Relaxed point defects in Li5Sr2Pd5 (Pmmm)

Each is one defect in a periodic cell, named by the atoms that it adds and removes. Nearby atoms may have rearranged, and its site needn't be the most stable one. Unless it was free, the lattice is the bulk crystal's, which may come from another functional.

One interstitial Si atom (Li30Pd30SiSr12), relaxed in r2SCAN with the lattice free:
73
Lattice="-0.0052 -5.5722 -9.4514 0.0104 0 18.9028 -12.4055 -0.0001 -0.0066" pbc="T T T"
Pd -8.365 -2.848 -4.816
Li -2.129 -2.758 -3.265
Li -6.266 -2.721 -3.281
Li -10.385 -2.785 -3.249
Pd -4.197 -4.171 -2.427
Pd -0.066 -4.186 -2.419
Pd -0.031 -1.418 -2.391
Pd -8.321 -4.15 -2.263
Sr -10.395 -2.797 -0.107
Sr -6.26 -2.796 -0.103
Sr -2.134 -2.786 -0.086
Li -2.143 -0.001 1.636
Li -10.394 -0.001 1.659
Li -6.248 -0.001 1.682
Pd -8.359 -4.128 2.019
Pd -0.033 -4.16 2.213
Pd -8.319 -1.384 2.23
Pd -0.068 -1.39 2.245
Pd -4.205 -4.195 2.285
Pd -4.193 -1.405 2.256
Li -10.375 -2.772 3.045
Li -6.271 -2.812 3.082
Li -2.133 -2.82 3.087
Pd -4.196 -2.811 4.638
Pd -8.36 -2.727 4.635
Pd -0.017 -2.743 4.636
Sr -2.125 -0.001 4.629
Sr -10.356 -0.001 4.681
Sr -6.273 -0.001 4.698
Li -6.261 -2.853 6.17
Li -10.379 -2.789 6.202
Li -2.124 -2.816 6.187
Pd -8.355 -4.167 7.041
Pd -4.17 -4.185 7.004
Pd -4.192 -1.403 7.024
Pd -0.061 -1.388 7.032
Pd -0.026 -4.156 7.061
Pd -8.315 -1.424 7.188
Li -2.137 -0.001 7.619
Li -10.386 -0.001 7.741
Li -6.25 -0.001 7.747
Sr -10.389 -2.778 9.345
Sr -6.254 -2.778 9.349
Si -8.317 -0.001 9.343
Sr -2.129 -2.788 9.366
Li -4.152 -0.001 9.374
Li -0.112 -0.001 9.366
Li -10.386 -0.001 10.953
Li -6.253 -0.001 11.004
Li -2.146 -0.001 11.167
Pd -8.354 -1.446 11.471
Pd -8.313 -4.19 11.682
Pd -4.188 -4.169 11.707
Pd -0.063 -4.184 11.696
Pd -4.2 -1.379 11.736
Pd -0.028 -1.415 11.664
Li -10.37 -2.803 12.496
Li -6.266 -2.762 12.533
Li -2.128 -2.754 12.539
Sr -10.458 -0.001 14.025
Sr -7.072 -0.001 13.964
Pd -4.19 -2.763 14.09
Pd -0.012 -2.831 14.087
Li -4.261 -0.001 14.125
Sr -1.464 -0.001 14.1
Pd -8.349 -1.407 16.493
Pd -4.165 -1.389 16.455
Li -6.229 -0.001 16.931
Li -10.383 -0.001 17.046
Li -2.124 -0.001 17.041
Li -8.29 -0.001 18.794
Li -4.2 -0.001 18.801
Li -0.056 -0.001 18.814
